Crystal record: HgIn4Bi4Se (R3m)

HgIn4Bi4Se was derived from HgIn4As4Se (R3m; itself a constructed crystal) by replacing As by Bi.

Method
Our DFT code relaxed the cell in r2SCAN, with our DFT code's soft PAW datasets, plane waves to 500 eV, Gaussian smearing of 0.02 eV. A copy was also relaxed with PBEsol (our DFT code), the machine-learned potential PET-OMat-S and the hybrid HISS (our DFT code).

Computing times, on virtual CPUs of a shared AMD EPYC server
Method | k-points | One run
r2SCAN (our DFT code) | 7×7×7 | 2.5 min on 2 CPUs
PBEsol (our DFT code) | 7×7×7 | 2.6 min on 1 CPU
r2SCAN+SOC (our DFT code) | 7×7×7 | 2.7 min on 4 CPUs
HSE06 (our DFT code) | 4×4×4 | 85 s on 4 CPUs
HISS (our DFT code) | 4×4×4 | 1.7 min on 4 CPUs
PET-OMat-S | n/a | under 1 s on 1 CPU
One run is the wall time to compute the 10-atom cell from scratch, at fixed geometry with those k-points, plus any analysis of its bands, orbitals and charges, which differs between methods. Semilocal runs correct the energies, forces and stresses of HSE06 (our DFT code) and HISS (our DFT code) for a coarse k-mesh, and a single run's time leaves them out.

HISS is a doubly range-separated hybrid on PBE, with exact exchange only at middle range.

Structure
{"space_group": "R3m (No. 160, hexagonal axes)", "abc_angstrom": [4.734, 4.734, 57.083], "angles": [90, 90, 120], "sites": [["Bi", "3a", 0, 0, 0.045], ["Bi", "3a", 0, 0, 0.2507], ["Bi", "3a", 0, 0, 0.4466], ["Bi", "3a", 0, 0, 0.8487], ["Se", "3a", 0, 0, 0.6472], ["In", "3a", 0, 0, 0.1996], ["In", "3a", 0, 0, 0.3953], ["In", "3a", 0, 0, 0.6012], ["In", "3a", 0, 0, 0.7975], ["Hg", "3a", 0, 0, 0.9951]]}

Stability
At 0 K, r2SCAN finds no imaginary vibration at the zone centre, though PET-OMat-S finds a vibration that is very soft or unstable.

Properties
Property | r2SCAN | PBEsol | PET-OMat-S | HISS
Formation energy (eV/atom) | −0.117 | 0.007 | −0.021 | n/a
Volume per atom (Å³) | 36.92 | 36.20 | 38.68 | 35.91
Highest TO phonon at Γ (cm⁻¹) | 194 | 189 | 182 | n/a

It has no band gap in r2SCAN. It has none in HSE06 or HISS either. GAM in the program VASP disagrees on the volume per atom, giving 41.97 Å³.